Relaxed structures: P-43m Cu3VSe4(110) on P63/mmc LiO(11-20)

1 cell of Cu3VSe4(110) on 1 of LiO(11-20), with [001] along [1-100]; the film is strained by −3.2% and −3.6% in the plane and +2.8% along its normal. The learned potential PET-MAD placed the film on the substrate, for up to three pairs of terminations. DFT then relaxed up to 6 Å on each side of the interface, with the rest of the substrate held and the rest of the film rigid, and the same atoms of each slab alone.

The interface (18 Cu, 44 Li, 44 O, 24 Se and 6 V atoms), relaxed in r2SCAN+rVV10:
136
Lattice="5.3701 0 0 0 7.5624 0 0 0 56" pbc="T T F"
O 1.577 1.129 7.427
Li 3.24 1.89 7.376
O 1.579 2.653 7.421
O 3.803 4.911 7.423
Li 2.137 5.669 7.376
O 3.799 6.433 7.418
Li 5.37 0.001 7.584
Li 0.002 3.781 7.586
Li 2.681 0.004 8.892
O 4.364 1.132 8.862
O 4.367 2.649 8.862
Li 2.687 3.78 8.894
O 1.013 4.912 8.86
O 1.008 6.43 8.861
Li 0.817 1.892 8.965
Li 4.557 5.673 8.963
Li 5.367 0.002 10.527
O 1.757 1.125 10.482
Li 3.542 1.89 10.464
O 1.758 2.655 10.481
Li 5.37 3.781 10.527
O 3.617 4.906 10.481
Li 1.828 5.672 10.463
O 3.615 6.437 10.481
Li 2.685 0 12.011
O 4.475 1.121 12.011
Li 0.895 1.891 12.011
O 4.475 2.66 12.011
Li 2.685 3.781 12.011
O 0.895 4.902 12.011
Li 4.475 5.672 12.011
O 0.895 6.441 12.011
Li 0 0 13.561
O 1.79 1.121 13.561
Li 3.58 1.891 13.561
O 1.79 2.66 13.561
Li 0 3.781 13.561
O 3.58 4.902 13.561
Li 1.79 5.672 13.561
O 3.58 6.441 13.561
Li 2.685 0 15.111
O 4.475 1.121 15.111
Li 0.895 1.891 15.111
O 4.475 2.66 15.111
Li 2.685 3.781 15.111
O 0.895 4.902 15.111
Li 4.475 5.672 15.111
O 0.895 6.441 15.111
Li 0 0 16.661
O 1.79 1.121 16.661
Li 3.58 1.891 16.661
O 1.79 2.66 16.661
Li 0 3.781 16.661
O 3.58 4.902 16.661
Li 1.79 5.672 16.661
O 3.58 6.441 16.661
Li 2.685 0 18.212
O 4.475 1.121 18.212
Li 0.895 1.891 18.212
O 4.475 2.66 18.212
Li 2.685 3.781 18.212
O 0.895 4.902 18.212
Li 4.475 5.672 18.212
O 0.895 6.441 18.212
Li 5.354 0.014 19.745
O 1.768 1.129 19.711
Li 3.541 1.891 19.747
O 1.765 2.66 19.704
Li 5.351 3.783 19.749
O 3.606 4.913 19.765
Li 1.808 5.683 19.799
O 3.609 6.439 19.788
Li 0.822 1.911 21.211
O 4.401 1.139 21.306
O 4.383 2.66 21.312
Li 2.653 3.767 21.314
Li 4.53 5.666 21.344
Li 2.663 0.05 21.364
O 0.963 4.909 21.403
O 0.977 6.434 21.421
Li 0.044 0.12 22.713
O 1.673 1.158 22.702
O 1.626 2.674 22.692
Li 3.298 1.986 22.82
Li 5.33 3.685 22.78
O 3.723 4.906 22.868
Li 2.009 5.561 22.936
O 3.725 6.445 22.949
Cu 3.433 7.314 24.64
Se 4.73 1.713 24.771
Se 2.058 7.106 26.502
V 3.359 1.537 26.628
Se 2.079 3.43 26.583
Cu 0.712 1.513 26.682
Se 4.684 1.484 28.573
Cu 3.281 3.39 28.612
Cu 3.269 7.155 28.578
Se 4.687 5.279 28.672
Se 2.006 3.358 30.606
Cu 0.652 5.282 30.606
V 3.348 5.285 30.606
Se 1.999 7.209 30.607
Se 4.676 5.285 32.549
Cu 3.27 3.395 32.623
Cu 3.271 7.176 32.62
Se 4.676 1.504 32.694
Cu 0.652 1.5 34.637
V 3.348 1.504 34.637
Se 1.999 3.428 34.637
Se 2.006 7.139 34.637
Se 4.676 1.504 36.579
Cu 3.271 3.395 36.65
Se 4.676 5.285 36.725
Cu 3.27 7.176 36.654
Se 2.006 3.358 38.667
Cu 0.652 5.282 38.667
V 3.348 5.285 38.667
Se 1.999 7.209 38.667
Se 4.676 5.285 40.61
Cu 3.27 3.395 40.684
Cu 3.271 7.176 40.681
Se 4.676 1.504 40.755
Cu 0.652 1.5 42.698
V 3.348 1.504 42.698
Se 1.999 3.428 42.698
Se 2.006 7.139 42.698
Se 4.67 1.503 44.632
Cu 3.29 3.419 44.698
Cu 3.218 7.193 44.744
Se 4.676 5.325 44.831
Se 1.953 3.305 46.66
V 3.314 5.313 46.74
Cu 0.635 5.296 46.808
Se 2.045 7.207 46.81
Cu 3.644 3.269 48.206
Se 4.603 5.273 48.719

The strained slab of P-43m Cu3VSe4(110) alone (18 Cu, 24 Se and 6 V atoms), relaxed in r2SCAN+rVV10:
48
Lattice="5.3701 0 0 0 7.5624 0 0 0 38.4" pbc="T T F"
Se 4.516 1.531 7.144
Cu 3.425 7.142 7.555
Se 1.957 3.449 9.048
Cu 0.546 1.543 9.052
V 3.236 1.552 9.127
Se 1.865 7.119 9.22
Se 4.605 1.577 11.039
Cu 3.139 3.439 11.108
Se 4.579 5.319 11.22
Cu 3.215 7.246 11.173
Se 1.909 3.393 13.154
Cu 0.555 5.317 13.154
V 3.252 5.321 13.154
Se 1.903 7.245 13.154
Se 4.58 5.321 15.096
Se 4.58 1.54 15.242
Cu 3.174 3.43 15.171
Cu 3.175 7.212 15.167
Cu 0.555 1.536 17.184
V 3.252 1.539 17.184
Se 1.903 3.464 17.185
Se 1.909 7.175 17.184
Se 4.58 1.539 19.127
Cu 3.175 3.431 19.198
Cu 3.174 7.211 19.201
Se 4.58 5.321 19.272
Se 1.909 3.393 21.215
Cu 0.555 5.317 21.215
V 3.252 5.321 21.215
Se 1.903 7.245 21.215
Cu 3.174 3.43 23.232
Se 4.58 5.321 23.157
Cu 3.175 7.212 23.229
Se 4.58 1.54 23.303
Cu 0.555 1.536 25.245
V 3.252 1.539 25.245
Se 1.903 3.464 25.246
Se 1.909 7.175 25.245
Se 4.574 1.539 27.179
Cu 3.194 3.454 27.245
Cu 3.122 7.228 27.291
Se 4.579 5.36 27.379
Se 1.857 3.34 29.207
V 3.218 5.349 29.288
Cu 0.539 5.331 29.355
Se 1.948 7.243 29.358
Cu 3.548 3.305 30.754
Se 4.506 5.309 31.267
